Relaxed crystal structures

Li3SbO4 (P2/c), relaxed in PBE:
{"group": "P2/c", "cell": {"a": 5.191, "b": 6.157, "c": 5.183, "beta": 108.68}, "sites": [["Li", "2e", 0, 0.0724, 0.25], ["Li", "2e", 0, 0.6469, 0.25], ["Li", "2f", 0.5, 0.8897, 0.25], ["Sb", "2f", 0.5, 0.3557, 0.25], ["O", "4g", 0.254, 0.1386, 0.024], ["O", "4g", 0.276, 0.3974, 0.5054]]}

Li4GeO4 (Cmcm), relaxed in PBE:
{"group": "Cmcm", "cell": {"a": 7.859, "b": 7.397, "c": 6.113}, "sites": [["Ge", "4c", 0, 0.339, 0.25], ["Li", "8e", 0.1619, 0, 0], ["Li", "8g", 0.3529, 0.2266, 0.25], ["O", "8f", 0, 0.2035, 0.0062], ["O", "8g", 0.1952, 0.4623, 0.25]]}

Li4SiO4 (Cmcm), relaxed in PBE:
{"group": "Cmcm", "cell": {"a": 7.616, "b": 7.348, "c": 5.934}, "sites": [["Si", "4c", 0, 0.3342, 0.25], ["Li", "8e", 0.1643, 0, 0], ["Li", "8g", 0.3513, 0.2215, 0.25], ["O", "8f", 0, 0.2054, 0.0186], ["O", "8g", 0.1842, 0.4531, 0.25]]}

Li4BeO3 (P-1), relaxed in PBE:
{"group": "P-1", "cell": {"a": 4.591, "b": 5.371, "c": 6.17, "alpha": 103.89, "beta": 89.44, "gamma": 63.25}, "sites": [["Be", "2i", 0.9137, 0.1848, 0.1662], ["O", "2i", 0.0992, 0.1518, 0.921], ["O", "2i", 0.1245, 0.1725, 0.397], ["O", "2i", 0.5589, 0.4927, 0.2454], ["Li", "2i", 0.7266, 0.549, 0.5212], ["Li", "2i", 0.7145, 0.565, 0.9718], ["Li", "2i", 0.8718, 0.1822, 0.662], ["Li", "2i", 0.4262, 0.095, 0.7062]]}

Li10Be2O7 (P-1), relaxed in PBE:
{"group": "P-1", "cell": {"a": 4.595, "b": 5.453, "c": 7.125, "alpha": 80.56, "beta": 87.41, "gamma": 63.05}, "sites": [["Be", "2i", 0.9603, 0.0905, 0.1369], ["O", "2i", 0.0753, 0.1958, 0.9302], ["O", "2i", 0.2424, 0.9502, 0.3299], ["O", "2i", 0.6238, 0.3463, 0.2083], ["O", "1g", 0, 0.5, 0.5], ["Li", "2i", 0.8806, 0.2312, 0.4358], ["Li", "2i", 0.3831, 0.2034, 0.3792], ["Li", "2i", 0.6939, 0.5974, 0.9863], ["Li", "2i", 0.7734, 0.3621, 0.7248], ["Li", "2i", 0.3114, 0.2867, 0.7213]]}

Li10Be2O7 (C2), relaxed in PBE:
{"group": "C2", "cell": {"a": 9.962, "b": 4.573, "c": 7.017, "beta": 99.99}, "sites": [["Be", "4c", 0.9294, 0.25, 0.7937], ["O", "2a", 0, 0.0586, 0], ["O", "4c", 0.8607, 0.0325, 0.5958], ["O", "4c", 0.0516, 0.4642, 0.7281], ["O", "4c", 0.7937, 0.4379, 0.858], ["Li", "4c", 0.1573, 0.2098, 0.9154], ["Li", "4c", 0.1043, 0.7125, 0.9548], ["Li", "2b", 0, 0.2512, 0.5], ["Li", "2b", 0, 0.7648, 0.5], ["Li", "4c", 0.7065, 0.1685, 0.6877], ["Li", "4c", 0.7678, 0.6787, 0.6366]]}

Li10Be2O7 (C2), relaxed in PBE:
{"group": "C2", "cell": {"a": 10.099, "b": 4.674, "c": 7.165, "beta": 98.57}, "sites": [["Be", "4c", 0.7752, 0, 0.8702], ["O", "4c", 0.8394, 0.2604, 0.0536], ["O", "4c", 0.7031, 0.1813, 0.6876], ["O", "4c", 0.9013, 0.8093, 0.8194], ["O", "2b", 0, 0.1352, 0.5], ["Li", "2a", 0, 0.0618, 0], ["Li", "2a", 0, 0.5663, 0], ["Li", "4c", 0.8331, -0.0278, 0.5634], ["Li", "4c", 0.7852, 0.4966, 0.8223], ["Li", "4c", 0.9504, -0.1023, 0.2962], ["Li", "4c", 0.925, 0.3934, 0.3278]]}

Li10Be2O7 (P-1), relaxed in PBE:
{"group": "P-1", "cell": {"a": 5.442, "b": 5.656, "c": 5.447, "alpha": 101.42, "beta": 99.1, "gamma": 98.64}, "sites": [["Be", "2i", 0.9444, 0.1073, 0.1807], ["O", "2i", 0.085, 0.8537, 0.1281], ["O", "2i", 0.1709, 0.3446, 0.3756], ["O", "2i", 0.6774, 0.099, 0.2911], ["O", "1e", 0.5, 0.5, 0], ["Li", "2i", 0.9215, 0.3196, 0.5876], ["Li", "2i", 0.3213, 0.0779, 0.4253], ["Li", "2i", 0.5667, 0.177, 0.9295], ["Li", "2i", 0.194, 0.3884, 0.0493], ["Li", "2i", 0.4002, 0.5613, 0.6773]]}

Li5BO4 (Pmmn), relaxed in PBE:
{"group": "Pmmn", "origin": 2, "cell": {"a": 6.055, "b": 5.935, "c": 4.553}, "sites": [["B", "2a", 0.25, 0.25, 0.2795], ["Li", "2b", 0.25, 0.75, 0.3255], ["Li", "8g", 0.551, 0.51, 0.2416], ["O", "4e", 0.25, 0.0363, 0.0953], ["O", "4f", 0.0409, 0.25, 0.4674]]}

Li10Be2O7 (P-1), relaxed in PBE:
{"group": "P-1", "cell": {"a": 5.257, "b": 5.75, "c": 5.595, "alpha": 102.57, "beta": 99.19, "gamma": 100.53}, "sites": [["Be", "2i", 0.9664, 0.1171, 0.1914], ["O", "2i", 0.0659, 0.8185, 0.0894], ["O", "2i", 0.2172, 0.3057, 0.3982], ["O", "2i", 0.6815, 0.0622, 0.28], ["O", "1e", 0.5, 0.5, 0], ["Li", "2i", 0.3068, -0.0011, 0.3868], ["Li", "2i", 0.7862, 0.7396, 0.2687], ["Li", "2i", 0.577, 0.1866, 0.9767], ["Li", "2i", 0.1961, 0.4674, 0.1363], ["Li", "2i", 0.3948, 0.6203, 0.6216]]}

Li10Be2O7 (P-1), relaxed in PBE:
{"group": "P-1", "cell": {"a": 4.685, "b": 5.376, "c": 6.882, "alpha": 82.87, "beta": 94.49, "gamma": 68.64}, "sites": [["Be", "2i", 0.282, 0.868, 0.2331], ["O", "1a", 0, 0, 0], ["O", "2i", 0.3497, 0.1428, 0.2777], ["O", "2i", 0.1602, 0.7268, 0.4228], ["O", "2i", 0.5842, 0.6253, 0.1675], ["Li", "2i", 0.209, 0.2253, -0.004], ["Li", "2i", 0.6601, 0.2754, 0.0829], ["Li", "2i", 0.2409, 0.0356, 0.5443], ["Li", "2i", 0.4719, 0.4171, 0.3645], ["Li", "2i", -0.0395, 0.4624, 0.3369]]}
